Relaxed point defects in BiSc3S6 (P21/m)

Each is one defect in a periodic cell, named by the atoms that it adds and removes. Nearby atoms may have rearranged, and its site needn't be the most stable one. Unless it was free, the lattice is the bulk crystal's, which may come from another functional.

Cl in place of one S atom (Bi6ClS35Sc18, charge +1), loosely relaxed in HSE06:
60
Lattice="-10.748 0 -0.0023 3.6584 0 -10.2491 0 -11.4401 0" pbc="T T T"
Sc -3.532 -8.558 -10.196
Sc -3.532 -4.781 -10.196
Sc -3.533 -1.004 -10.201
S 2.261 -8.598 -9.935
S 2.255 -4.767 -9.931
S 2.259 -0.937 -9.936
S -2.358 -10.498 -9.1
S -2.32 -6.67 -9.083
S -2.32 -2.884 -9.085
Bi -7.39 -6.675 -8.298
Bi -7.388 -2.843 -8.298
Bi -7.579 -10.475 -8.142
S -4.933 -8.559 -7.932
S -4.936 -4.771 -7.939
S -4.934 -0.985 -7.934
S 0.55 -10.486 -7.736
S 0.606 -6.675 -7.714
S 0.606 -2.852 -7.71
Sc -3.605 -10.49 -6.827
Sc -3.573 -6.681 -6.816
Sc -3.573 -2.86 -6.814
S -7.764 -8.6 -5.983
Sc 0.396 -8.57 -5.999
S -7.757 -4.771 -5.964
Sc 0.417 -4.765 -6.032
Sc 0.395 -0.956 -5.994
S -7.765 -0.937 -5.98
S -2.175 -8.593 -5.72
S -2.157 -4.77 -5.723
S -2.177 -0.947 -5.719
S -4.944 -10.486 -4.547
S -4.907 -6.66 -4.536
S -4.905 -2.875 -4.534
S 0.636 -10.482 -4.263
Sc -7.531 -10.49 -4.197
Sc -7.488 -6.679 -4.227
S 0.667 -6.69 -4.25
Sc -7.487 -2.861 -4.228
S 0.667 -2.843 -4.248
Sc -3.539 -8.599 -3.471
Sc -3.484 -4.77 -3.477
Sc -3.539 -0.934 -3.47
S -7.724 -8.572 -2.516
S -7.666 -4.769 -2.518
S -7.726 -0.966 -2.518
S -2.157 -10.485 -2.35
S -2.114 -6.715 -2.329
S -2.113 -2.82 -2.329
Bi 0.205 -8.424 -2.082
Bi 0.19 -1.112 -2.082
Bi 0.357 -4.776 -1.9
S -4.748 -8.562 -1.184
S -4.681 -4.761 -1.185
S -4.747 -0.959 -1.182
Cl -9.257 -10.483 -0.332
S -9.346 -6.682 -0.317
S -9.349 -2.852 -0.323
Sc -3.542 -10.476 -0.094
Sc -3.507 -6.677 -0.045
Sc -3.509 -2.837 -0.04

Cl in place of one S atom (Bi6ClS35Sc18, atomic moments summing to 0.7 μB), relaxed in HSE06:
60
Lattice="-10.748 0 -0.0023 3.6584 0 -10.2491 0 -11.4401 0" pbc="T T T"
Sc -3.505 -8.563 -10.152
Sc -3.595 -4.775 -10.181
Sc -3.512 -0.984 -10.15
S 2.298 -8.635 -9.935
S 2.279 -4.77 -9.939
S 2.286 -0.904 -9.94
S -2.327 -6.64 -9.056
S -2.328 -2.897 -9.057
S -2.288 -10.489 -9.022
Bi -7.296 -6.682 -8.356
Bi -7.31 -2.86 -8.356
Bi -7.565 -10.491 -8.107
S -4.908 -8.524 -7.856
S -4.944 -4.763 -7.901
S -4.909 -1.005 -7.853
S 0.578 -10.487 -7.722
S 0.63 -6.684 -7.743
S 0.625 -2.85 -7.742
Sc -3.588 -10.486 -6.784
Sc -3.551 -6.66 -6.775
Sc -3.551 -2.87 -6.776
S -7.759 -8.598 -5.972
Sc 0.408 -8.522 -6.008
S -7.73 -4.769 -5.975
Sc 0.452 -4.769 -6.042
Sc 0.405 -1.01 -6.008
S -7.763 -0.943 -5.968
S -2.167 -8.582 -5.685
S -2.148 -4.764 -5.687
S -2.168 -0.948 -5.684
S -4.945 -10.482 -4.532
S -4.931 -6.657 -4.524
S -4.932 -2.868 -4.521
S 0.636 -10.487 -4.326
S 0.653 -6.655 -4.281
S 0.654 -2.875 -4.275
Sc -7.522 -10.49 -4.192
Sc -7.529 -6.675 -4.229
Sc -7.528 -2.869 -4.229
Sc -3.554 -8.558 -3.456
Sc -3.557 -0.966 -3.456
Sc -3.506 -4.762 -3.435
S -7.734 -8.597 -2.502
S -7.677 -4.773 -2.517
S -7.73 -0.947 -2.501
S -2.202 -10.48 -2.358
S -2.161 -6.68 -2.322
S -2.157 -2.834 -2.323
Bi 0.196 -8.753 -2.07
Bi 0.208 -0.851 -2.07
Bi 0.349 -4.792 -1.921
S -4.748 -8.563 -1.152
S -4.736 -4.75 -1.161
S -4.749 -0.941 -1.153
S -9.321 -6.701 -0.328
S -9.331 -2.828 -0.332
Cl -8.963 -10.491 -0.076
Sc -3.527 -10.47 -0.056
Sc -3.518 -2.846 -0.05
Sc -3.523 -6.646 -0.05

Cl in place of one S atom (Bi6ClS35Sc18, charge -1), relaxed in HSE06:
60
Lattice="-10.748 0 -0.0023 3.6584 0 -10.2491 0 -11.4401 0" pbc="T T T"
Cl -5.177 -10.479 -10.188
Sc -3.638 -4.768 -10.155
Sc -3.488 -8.56 -10.124
Sc -3.502 -0.98 -10.126
S 2.304 -4.77 -9.953
S 2.325 -0.888 -9.957
S 2.341 -8.66 -9.948
S -2.237 -10.489 -8.981
S -2.322 -6.631 -9.031
S -2.323 -2.896 -9.032
Bi -7.228 -6.682 -8.393
Bi -7.238 -2.867 -8.393
Bi -7.577 -10.496 -8.099
S -4.897 -8.501 -7.812
S 0.65 -6.69 -7.787
S -4.945 -4.763 -7.845
S 0.643 -2.85 -7.786
S -4.899 -1.025 -7.814
S 0.588 -10.49 -7.72
Sc -3.585 -10.486 -6.768
Sc -3.54 -6.65 -6.75
Sc -3.54 -2.879 -6.752
Sc 0.48 -4.772 -6.073
S -7.766 -8.599 -5.971
Sc 0.406 -8.472 -6.028
S -7.709 -4.772 -5.994
Sc 0.402 -1.067 -6.024
S -7.77 -0.947 -5.965
S -2.167 -8.582 -5.671
S -2.146 -4.765 -5.666
S -2.168 -0.949 -5.669
S -4.955 -10.483 -4.532
S -4.971 -6.659 -4.531
S -4.973 -2.869 -4.529
S 0.618 -10.488 -4.421
S 0.633 -6.613 -4.324
S 0.632 -2.927 -4.325
Sc -7.525 -10.491 -4.188
Sc -7.575 -6.675 -4.243
Sc -7.576 -2.873 -4.244
Sc -3.573 -8.515 -3.461
Sc -3.578 -1.012 -3.461
Sc -3.55 -4.763 -3.414
S -7.757 -8.616 -2.495
S -7.676 -4.773 -2.526
S -7.758 -0.926 -2.493
S -2.271 -10.483 -2.391
S -2.219 -6.64 -2.329
S -2.219 -2.881 -2.333
Bi 0.175 -9.004 -2.093
Bi 0.184 -0.576 -2.096
Bi 0.364 -4.779 -1.949
S -4.75 -8.573 -1.138
S -4.791 -4.75 -1.142
S -4.756 -0.933 -1.141
S -9.257 -6.647 -0.315
S -9.264 -2.875 -0.317
Sc -3.534 -6.632 -0.07
Sc -3.526 -2.86 -0.072
Sc -3.515 -10.473 -0.028

Zr in place of one Sc atom (Bi6S36Sc17Zr, charge -1), loosely relaxed in r2SCAN:
60
Lattice="-10.748 0 -0.0023 3.6584 0 -10.2491 0 -11.4401 0" pbc="T T T"
Sc 0.212 -10.482 -10.227
Sc -3.541 -4.776 -10.187
S 2.125 -8.514 -9.967
S 2.196 -4.773 -9.976
S 2.11 -1.03 -9.975
S -2.436 -10.494 -9.053
S -2.312 -6.678 -9.111
S -2.322 -2.858 -9.113
Bi -7.505 -6.729 -8.338
Bi -7.534 -2.815 -8.342
S -4.898 -8.376 -7.992
S -4.91 -1.152 -7.997
S -4.893 -4.767 -7.905
Bi -6.742 -10.509 -7.757
S 0.49 -10.486 -7.683
S 0.54 -6.668 -7.713
S 0.528 -2.868 -7.715
Zr -3.86 -10.484 -6.846
Sc -3.52 -6.62 -6.798
Sc -3.523 -2.917 -6.801
S -7.773 -8.576 -5.969
Sc 0.362 -8.63 -6.037
S -7.734 -4.768 -5.98
Sc 0.45 -4.767 -5.985
S -7.778 -0.964 -5.969
Sc 0.359 -0.899 -6.036
S -2.237 -8.631 -5.737
S -2.129 -4.766 -5.691
S -2.242 -0.903 -5.742
S -4.937 -6.675 -4.561
S -4.936 -2.854 -4.564
S -4.969 -10.486 -4.465
S 0.615 -10.486 -4.257
S 0.653 -6.689 -4.271
S 0.652 -2.842 -4.275
Sc -7.576 -10.487 -4.203
Sc -7.521 -6.674 -4.243
Sc -7.514 -2.876 -4.242
Sc -3.529 -8.562 -3.457
Sc -3.547 -4.766 -3.455
Sc -3.525 -0.967 -3.463
S -7.696 -8.571 -2.539
S -7.676 -4.77 -2.522
S -7.702 -0.968 -2.544
S -2.166 -6.663 -2.415
S -2.168 -2.869 -2.417
S -2.142 -10.484 -2.331
Bi 0.326 -4.765 -2.001
Bi 0.209 -8.586 -1.872
Bi 0.216 -0.952 -1.876
S -4.744 -8.624 -1.174
S -4.746 -4.763 -1.201
S -4.751 -0.895 -1.183
S -9.328 -10.488 -0.273
S -9.35 -6.656 -0.324
S -9.355 -2.875 -0.323
Sc -3.513 -6.699 -0.08
Sc -3.528 -2.816 -0.09
Sc -7.194 -8.568 -0.014
Sc -7.203 -0.973 -0.024

Zr in place of one Sc atom (Bi6S36Sc17Zr, atomic moments summing to 0.7 μB), relaxed in r2SCAN:
60
Lattice="-10.748 0 -0.0023 3.6584 0 -10.2491 0 -11.4401 0" pbc="T T T"
Sc -3.563 -8.601 -10.205
Sc -3.546 -4.786 -10.204
Sc -3.571 -0.964 -10.208
S 2.217 -4.758 -9.951
S 2.237 -8.618 -9.942
S 2.234 -0.917 -9.944
S -2.312 -10.5 -9.083
S -2.349 -6.698 -9.082
S -2.354 -2.862 -9.083
Bi -7.322 -10.482 -8.286
Bi -7.461 -6.653 -8.293
Bi -7.456 -2.858 -8.29
S -4.932 -8.605 -7.915
S -4.947 -4.774 -7.919
S -4.933 -0.941 -7.913
S 0.61 -10.491 -7.714
S 0.571 -6.662 -7.72
S 0.571 -2.862 -7.722
Sc -3.555 -10.493 -6.788
Sc -3.58 -6.672 -6.805
Sc -3.582 -2.872 -6.805
S -7.745 -8.576 -5.996
Sc 0.418 -8.571 -6.015
S -7.751 -4.768 -5.997
Sc 0.41 -4.759 -6.007
S -7.744 -0.96 -5.993
Sc 0.419 -0.952 -6.008
S -2.161 -8.577 -5.716
S -2.17 -4.771 -5.719
S -2.163 -0.97 -5.71
S -4.922 -10.486 -4.553
S -4.927 -6.665 -4.543
S -4.926 -2.864 -4.541
Sc -7.505 -10.492 -4.255
S 0.659 -10.485 -4.264
S 0.66 -6.676 -4.261
S 0.66 -2.857 -4.256
Sc -7.504 -6.682 -4.248
Sc -7.501 -2.867 -4.248
Sc -3.514 -8.569 -3.472
Sc -3.518 -0.959 -3.463
Sc -3.511 -4.767 -3.446
S -7.674 -8.583 -2.533
S -7.667 -4.771 -2.53
S -7.672 -0.957 -2.536
S -2.158 -10.485 -2.344
S -2.142 -6.679 -2.349
S -2.148 -2.853 -2.349
Bi 0.334 -8.568 -1.976
Bi 0.333 -4.773 -1.968
Bi 0.335 -0.965 -1.978
S -4.756 -8.593 -1.212
S -4.728 -4.769 -1.163
S -4.758 -0.926 -1.189
S -9.302 -10.49 -0.314
S -9.327 -6.684 -0.308
S -9.327 -2.857 -0.31
Sc -3.507 -6.704 -0.056
Sc -3.519 -2.824 -0.062
Zr -3.493 -10.465 -0.017

Zr in place of one Sc atom (Bi6S36Sc17Zr, charge -3), loosely relaxed in r2SCAN:
60
Lattice="-10.748 0 -0.0023 3.6584 0 -10.2491 0 -11.4401 0" pbc="T T T"
Sc 0.206 -10.478 -10.21
Sc -3.477 -8.525 -10.184
Sc -3.63 -4.739 -10.162
S -5.255 -10.329 -10.125
S 2.097 -1.023 -10.054
S 2.189 -8.584 -9.978
S 2.229 -4.784 -10.014
S -2.279 -6.584 -9.066
S -2.341 -2.818 -9.108
S -2.283 -10.475 -9.023
Bi -7.454 -2.812 -8.459
Bi -7.36 -6.762 -8.413
S -4.862 -8.238 -7.851
S -4.893 -1.167 -7.93
Bi -6.741 -10.555 -7.804
S 0.596 -6.708 -7.775
S -4.889 -4.722 -7.836
S 0.546 -2.898 -7.795
S 0.548 -10.516 -7.695
Zr -3.844 -10.438 -6.955
Sc -3.458 -6.551 -6.754
Sc -3.486 -2.911 -6.774
Sc 0.375 -8.62 -6.082
Sc 0.365 -0.97 -6.102
S -7.774 -8.584 -5.984
S -7.706 -4.796 -6.009
Sc 0.5 -4.81 -6.044
S -7.775 -0.987 -5.977
S -2.22 -8.602 -5.733
S -2.239 -0.881 -5.745
S -2.093 -4.721 -5.643
S -4.993 -10.464 -4.559
S -4.973 -6.665 -4.555
S -4.992 -2.862 -4.586
S 0.594 -10.515 -4.395
S 0.633 -2.915 -4.376
Sc -7.578 -6.709 -4.25
S 0.633 -6.689 -4.32
Sc -7.583 -2.891 -4.272
Sc -7.584 -10.496 -4.218
Sc -3.548 -8.521 -3.488
Sc -3.598 -0.987 -3.519
Sc -3.601 -4.769 -3.437
S -7.671 -8.635 -2.527
S -7.669 -4.776 -2.547
S -7.785 -0.937 -2.544
S -2.291 -10.5 -2.42
S -2.203 -6.626 -2.428
S -2.275 -2.895 -2.448
Bi 0.344 -4.858 -2.009
Bi 0.068 -0.763 -2.043
Bi 0.25 -9.158 -1.82
S -4.719 -8.584 -1.157
S -4.796 -4.756 -1.186
S -4.796 -0.873 -1.204
S -9.337 -2.84 -0.358
S -9.233 -6.574 -0.301
Sc -3.489 -6.655 -0.106
Sc -3.559 -2.806 -0.145
Sc -7.22 -0.914 -0.01

Zr in place of one Sc atom (Bi6S36Sc17Zr, charge -2, atomic moments summing to 0.7 μB), relaxed in r2SCAN:
60
Lattice="-10.748 0 -0.0023 3.6584 0 -10.2491 0 -11.4401 0" pbc="T T T"
Sc 0.213 -10.485 -10.212
Sc -3.548 -4.79 -10.184
S 2.121 -8.508 -9.979
S 2.203 -4.778 -9.971
S 2.115 -1.041 -9.978
S -2.418 -10.506 -9.074
S -2.313 -6.695 -9.119
S -2.318 -2.869 -9.118
Bi -7.485 -6.743 -8.335
Bi -7.495 -2.803 -8.337
S -4.906 -8.351 -7.988
S -4.919 -1.198 -7.996
S -4.887 -4.775 -7.913
Bi -6.689 -10.497 -7.733
S 0.474 -10.49 -7.673
S 0.548 -6.673 -7.719
S 0.543 -2.871 -7.721
Zr -3.843 -10.494 -6.841
Sc -3.512 -6.633 -6.796
Sc -3.52 -2.906 -6.798
S -7.782 -8.569 -5.961
Sc 0.351 -8.631 -6.032
S -7.729 -4.775 -5.984
Sc 0.451 -4.769 -5.992
S -7.784 -0.984 -5.965
Sc 0.351 -0.907 -6.032
S -2.219 -8.613 -5.72
S -2.122 -4.772 -5.686
S -2.224 -0.926 -5.726
S -4.94 -6.683 -4.555
S -4.936 -2.857 -4.555
S -4.975 -10.489 -4.419
S 0.635 -10.491 -4.253
S 0.657 -6.685 -4.274
S 0.654 -2.856 -4.281
Sc -7.557 -10.499 -4.214
Sc -7.521 -6.679 -4.245
Sc -7.512 -2.882 -4.247
Sc -3.52 -8.581 -3.466
Sc -3.549 -4.772 -3.46
Sc -3.52 -0.957 -3.466
S -7.684 -8.577 -2.539
S -7.674 -4.773 -2.526
S -7.689 -0.978 -2.543
S -2.171 -6.659 -2.418
S -2.166 -2.882 -2.417
S -2.13 -10.492 -2.328
Bi 0.316 -4.772 -2.003
Bi 0.223 -8.6 -1.882
Bi 0.219 -0.947 -1.887
S -4.733 -8.626 -1.171
S -4.753 -4.766 -1.208
S -4.737 -0.905 -1.177
S -9.33 -10.493 -0.281
S -9.348 -6.657 -0.333
S -9.353 -2.885 -0.331
Sc -3.509 -6.696 -0.096
Sc -3.52 -2.829 -0.098
Sc -7.204 -8.608 -0.002
Sc -7.213 -0.969 -0.006

Zr in place of one Sc atom (Bi16S96Sc47Zr, charge +1), relaxed in r2SCAN:
160
Lattice="-7.0897 7.6267 -10.2515 -7.0897 -7.6267 -10.2515 -14.4064 7.6267 10.2468" pbc="T T T"
Bi -14.5 0.956 -18.54
Sc -17.425 2.852 -16.258
S -14.834 2.864 -16.248
S -12.013 -2.862 -14.791
S -12.009 0.954 -14.792
S -17.169 0.953 -14.516
Sc -14.588 0.954 -14.497
Sc -10.596 -0.965 -13.739
Sc -10.594 2.872 -13.739
S -14.74 -0.957 -12.788
S -14.739 2.865 -12.788
S -9.241 -2.853 -12.597
S -9.262 0.953 -12.586
S -19.977 4.763 -12.597
S -9.241 4.761 -12.597
Bi -17.527 2.858 -12.219
S -11.809 -0.932 -11.42
S -11.808 2.839 -11.42
S -22.578 6.672 -11.432
S -11.827 6.668 -11.43
S -16.405 0.954 -10.562
S -16.408 4.762 -10.563
Sc -10.601 -2.885 -10.292
Zr -10.602 0.955 -10.265
Sc -21.367 4.766 -10.308
Sc -10.6 4.793 -10.291
Sc -14.326 -0.959 -10.209
Sc -14.328 2.863 -10.208
Sc -25.05 6.671 -10.215
Sc -14.305 6.673 -10.211
S -8.531 -0.919 -9.954
S -8.531 2.824 -9.955
S -19.259 2.857 -9.951
S -19.258 6.671 -9.951
S -8.517 -4.761 -9.949
S -8.516 6.666 -9.948
S -13.088 -2.851 -9.098
S -13.058 0.953 -9.095
S -23.846 4.765 -9.083
S -13.088 4.757 -9.098
Bi -7.413 -2.873 -8.271
Bi -18.152 0.954 -8.286
Bi -7.312 0.956 -8.288
Bi -18.154 4.769 -8.29
Bi -7.413 4.782 -8.271
Bi -18.147 8.58 -8.29
S -15.67 -0.94 -7.917
S -15.67 2.846 -7.917
S -26.447 6.665 -7.924
S -15.684 6.67 -7.92
S -10.169 -2.865 -7.722
S -10.156 0.952 -7.728
S -20.912 4.766 -7.727
S -10.169 4.772 -7.721
S -20.911 8.579 -7.727
S -10.165 8.58 -7.724
Sc -14.321 -2.862 -6.808
Sc -14.314 0.954 -6.782
Sc -25.075 4.763 -6.811
Sc -14.321 4.769 -6.808
Sc -25.082 8.579 -6.819
Sc -14.325 8.58 -6.808
Sc -10.333 -0.972 -5.997
S -7.747 -0.952 -5.999
Sc -21.073 2.86 -6.013
S -18.489 2.859 -5.997
Sc -10.332 2.877 -5.998
S -7.747 2.859 -5.999
Sc -21.074 6.674 -6.017
S -18.492 6.674 -5.997
Sc -10.336 6.681 -6.007
S -7.745 6.671 -5.997
Sc -21.073 10.484 -6.017
S -18.492 10.487 -5.996
S -12.905 -0.956 -5.721
S -12.905 2.864 -5.721
S -23.663 6.675 -5.731
S -12.911 6.674 -5.725
S -23.663 10.485 -5.731
S -12.91 10.486 -5.726
S -15.665 -2.86 -4.544
S -4.923 -2.859 -4.539
S -15.663 0.953 -4.539
S -4.919 0.954 -4.542
S -15.665 4.765 -4.544
S -15.671 8.58 -4.543
S -10.085 -2.865 -4.268
S -20.834 0.952 -4.269
Sc -18.246 0.953 -4.255
S -10.089 0.952 -4.283
Sc -7.502 0.953 -4.251
S -20.833 4.77 -4.268
Sc -18.243 4.765 -4.26
S -10.086 4.771 -4.269
S -20.845 8.579 -4.266
Sc -18.249 8.58 -4.26
Sc -7.502 -2.854 -4.247
Sc -7.503 4.762 -4.248
Sc -14.253 -0.956 -3.454
Sc -3.505 -0.949 -3.457
Sc -14.252 2.862 -3.453
Sc -3.504 2.857 -3.457
Sc -14.256 6.674 -3.461
Sc -14.255 10.485 -3.46
S -18.418 -0.955 -2.54
S -7.667 -0.949 -2.539
S -18.418 2.862 -2.54
S -7.667 2.857 -2.539
S -18.416 6.673 -2.542
S -18.417 10.488 -2.543
S -12.888 0.953 -2.344
S -2.144 0.954 -2.341
S -12.888 4.771 -2.346
S -12.888 8.58 -2.347
Bi -10.432 -0.953 -1.971
Bi -21.172 2.856 -1.98
Bi -10.433 2.858 -1.971
Bi -21.16 6.664 -1.991
Bi -10.438 6.674 -1.968
Bi -21.159 10.495 -1.991
S -15.489 2.86 -1.181
S -4.738 2.864 -1.179
S -15.49 6.673 -1.184
S -15.491 10.487 -1.184
S -20.071 0.954 -0.316
S -9.32 0.954 -0.313
S -20.084 4.779 -0.315
S -9.318 4.773 -0.312
S -20.058 8.581 -0.323
S -20.083 12.382 -0.315
Sc -14.278 0.954 -0.055
Sc -14.278 4.768 -0.056
Sc -14.279 8.581 -0.057
Sc -3.531 0.954 -0.049
Sc -17.963 2.86 0.036
Sc -7.216 2.857 0.04
Sc -17.955 6.675 0.036
Sc -17.957 10.484 0.035
S -12.168 2.861 0.301
S -12.169 6.674 0.301
S -16.757 0.953 1.165
S -6.001 0.953 1.165
S -16.756 4.767 1.168
S -16.748 8.58 1.167
Bi -11.064 4.765 1.961
S -19.357 2.867 2.327
S -8.594 2.862 2.332
S -19.352 6.687 2.332
S -19.352 10.473 2.332
S -13.822 4.766 2.525
S -13.821 8.579 2.525
Sc -17.985 4.771 3.44
Sc -17.964 8.581 3.451
Sc -13.985 6.673 4.237
S -11.399 6.676 4.253
S -16.566 6.669 4.527
S -16.565 10.493 4.526
S -13.744 4.762 5.983
Sc -11.154 4.771 5.991
Bi -14.082 6.676 8.271

Zr in place of one Sc atom (Bi6S36Sc17Zr, charge +1), relaxed in HSE06:
60
Lattice="-10.748 0 -0.0023 3.6584 0 -10.2491 0 -11.4401 0" pbc="T T T"
Sc -3.577 -8.594 -10.197
Sc -3.558 -4.781 -10.204
Sc -3.574 -0.97 -10.198
S 2.222 -8.62 -9.954
S 2.224 -0.916 -9.953
S 2.239 -4.768 -9.941
S -2.304 -10.498 -9.098
S -2.351 -6.692 -9.096
S -2.351 -2.865 -9.096
Bi -7.338 -10.48 -8.303
Bi -7.444 -6.656 -8.27
Bi -7.445 -2.865 -8.274
S -4.936 -8.608 -7.927
S -4.957 -4.772 -7.936
S -4.936 -0.937 -7.927
S 0.607 -10.485 -7.734
S 0.586 -6.671 -7.728
S 0.587 -2.858 -7.729
Sc -3.563 -10.49 -6.787
Sc -3.584 -6.67 -6.814
Sc -3.583 -2.87 -6.813
S -7.747 -8.581 -5.995
Sc 0.423 -8.565 -5.998
S -7.755 -4.771 -6.005
Sc 0.409 -4.764 -6.008
S -7.748 -0.958 -5.996
Sc 0.422 -0.965 -5.999
S -2.165 -8.576 -5.724
S -2.174 -4.771 -5.73
S -2.166 -0.965 -5.724
S -4.912 -10.487 -4.541
S -4.919 -6.674 -4.541
S -4.92 -2.862 -4.541
Sc -7.508 -10.491 -4.254
S 0.658 -10.487 -4.276
S 0.664 -6.673 -4.266
S 0.664 -2.859 -4.267
Sc -7.502 -6.678 -4.245
Sc -7.502 -2.864 -4.247
Sc -3.498 -8.569 -3.48
Sc -3.503 -4.768 -3.457
Sc -3.5 -0.967 -3.478
S -7.669 -8.584 -2.528
S -7.69 -4.77 -2.53
S -7.669 -0.956 -2.529
S -2.169 -10.488 -2.318
S -2.147 -6.677 -2.331
S -2.148 -2.857 -2.332
Bi 0.346 -8.564 -1.967
Bi 0.331 -4.766 -1.955
Bi 0.348 -0.97 -1.969
S -4.718 -8.6 -1.162
S -4.743 -4.761 -1.179
S -4.721 -0.923 -1.162
S -9.319 -10.487 -0.317
S -9.355 -6.685 -0.309
S -9.355 -2.848 -0.309
Sc -3.516 -6.638 -0.055
Sc -3.516 -2.875 -0.055
Zr -3.508 -10.478 -0.019

Zr in place of one Sc atom (Bi6S36Sc17Zr, charge -1), relaxed in HSE06:
60
Lattice="-10.748 0 -0.0023 3.6584 0 -10.2491 0 -11.4401 0" pbc="T T T"
Zr 0.359 -10.471 -10.244
Sc -3.533 -8.576 -10.158
Sc -3.531 -4.773 -10.202
Sc -3.517 -0.981 -10.152
S 2.136 -8.271 -10.041
S 2.165 -1.243 -10.021
S 2.282 -4.764 -9.884
S -2.309 -10.491 -9.091
S -2.308 -6.671 -9.082
S -2.298 -2.882 -9.078
Bi 2.956 -10.506 -8.658
Bi -7.424 -6.692 -8.248
Bi -7.399 -2.87 -8.247
S -4.879 -8.566 -7.911
S -4.907 -4.766 -7.911
S -4.872 -0.981 -7.912
S 0.598 -6.659 -7.69
S 0.612 -2.874 -7.69
S 0.45 -10.493 -7.635
Sc -3.581 -10.491 -6.811
Sc -3.554 -6.688 -6.807
Sc -3.545 -2.849 -6.803
Sc 0.448 -8.545 -5.97
S -7.737 -4.77 -5.961
Sc 0.423 -4.76 -5.987
Sc 0.452 -0.983 -5.967
S -7.739 -8.557 -5.942
S -7.732 -0.985 -5.932
S -2.142 -8.589 -5.693
S -2.149 -4.771 -5.719
S -2.138 -0.951 -5.687
S -4.883 -10.487 -4.506
S -4.923 -6.688 -4.545
S -4.918 -2.842 -4.543
Sc -7.47 -10.493 -4.289
S 0.697 -10.49 -4.233
Sc -7.499 -6.679 -4.233
S 0.668 -6.658 -4.233
Sc -7.492 -2.865 -4.234
S 0.67 -2.878 -4.227
Sc -3.524 -4.765 -3.461
Sc -3.487 -8.561 -3.44
Sc -3.484 -0.967 -3.435
S -7.652 -8.592 -2.503
S -7.689 -4.77 -2.51
S -7.646 -0.943 -2.497
S -2.16 -6.632 -2.389
S -2.157 -2.895 -2.377
S -2.068 -10.486 -2.305
Bi 0.419 -8.546 -1.997
Bi 0.43 -0.956 -2.008
Bi 0.323 -4.753 -1.894
S -4.713 -8.627 -1.171
S -4.752 -4.758 -1.191
S -4.706 -0.899 -1.162
S -9.391 -10.481 -0.333
S -9.308 -6.677 -0.284
S -9.303 -2.864 -0.288
Sc -3.527 -6.682 -0.087
Sc -3.52 -2.839 -0.076

Zr in place of one Sc atom (Bi6S36Sc17Zr, atomic moments summing to 0.6 μB), loosely relaxed in HSE06:
60
Lattice="-10.748 0 -0.0023 3.6584 0 -10.2491 0 -11.4401 0" pbc="T T T"
Sc -3.556 -8.602 -10.199
Sc -3.545 -4.788 -10.195
Sc -3.563 -0.96 -10.2
S 2.25 -8.606 -9.934
S 2.24 -4.762 -9.945
S 2.237 -0.933 -9.94
S -2.302 -10.492 -9.084
S -2.347 -6.702 -9.082
S -2.351 -2.863 -9.086
Bi -7.342 -10.488 -8.297
Bi -7.472 -6.649 -8.3
Bi -7.463 -2.86 -8.298
S -4.936 -8.607 -7.932
S -4.94 -4.772 -7.93
S -4.934 -0.938 -7.927
S 0.622 -10.493 -7.703
S 0.582 -6.668 -7.721
S 0.582 -2.856 -7.725
Sc -3.56 -10.49 -6.8
Sc -3.59 -6.674 -6.812
Sc -3.589 -2.868 -6.81
S -7.748 -8.576 -5.994
Sc 0.423 -8.578 -6.006
S -7.755 -4.763 -5.991
Sc 0.416 -4.762 -6.004
S -7.746 -0.962 -5.989
Sc 0.424 -0.947 -5.998
S -2.162 -8.576 -5.728
S -2.172 -4.771 -5.721
S -2.165 -0.965 -5.715
S -4.921 -10.49 -4.551
S -4.921 -6.669 -4.536
S -4.922 -2.862 -4.532
Sc -7.51 -10.49 -4.262
S 0.66 -10.485 -4.258
Sc -7.505 -6.679 -4.254
S 0.664 -6.672 -4.262
Sc -7.504 -2.864 -4.25
S 0.662 -2.862 -4.26
Sc -3.507 -8.578 -3.467
Sc -3.51 -4.769 -3.436
Sc -3.513 -0.953 -3.449
S -7.691 -8.584 -2.533
S -7.679 -4.771 -2.53
S -7.687 -0.952 -2.534
S -2.146 -10.48 -2.333
S -2.138 -6.683 -2.337
S -2.149 -2.853 -2.335
Bi 0.344 -8.562 -1.97
Bi 0.351 -4.771 -1.956
Bi 0.345 -0.973 -1.972
S -4.769 -8.576 -1.235
S -4.737 -4.78 -1.161
S -4.76 -0.934 -1.173
S -9.32 -10.49 -0.32
S -9.344 -6.681 -0.313
S -9.34 -2.853 -0.314
Sc -3.517 -6.724 -0.069
Sc -3.53 -2.842 -0.079
Zr -3.482 -10.434 -0.026
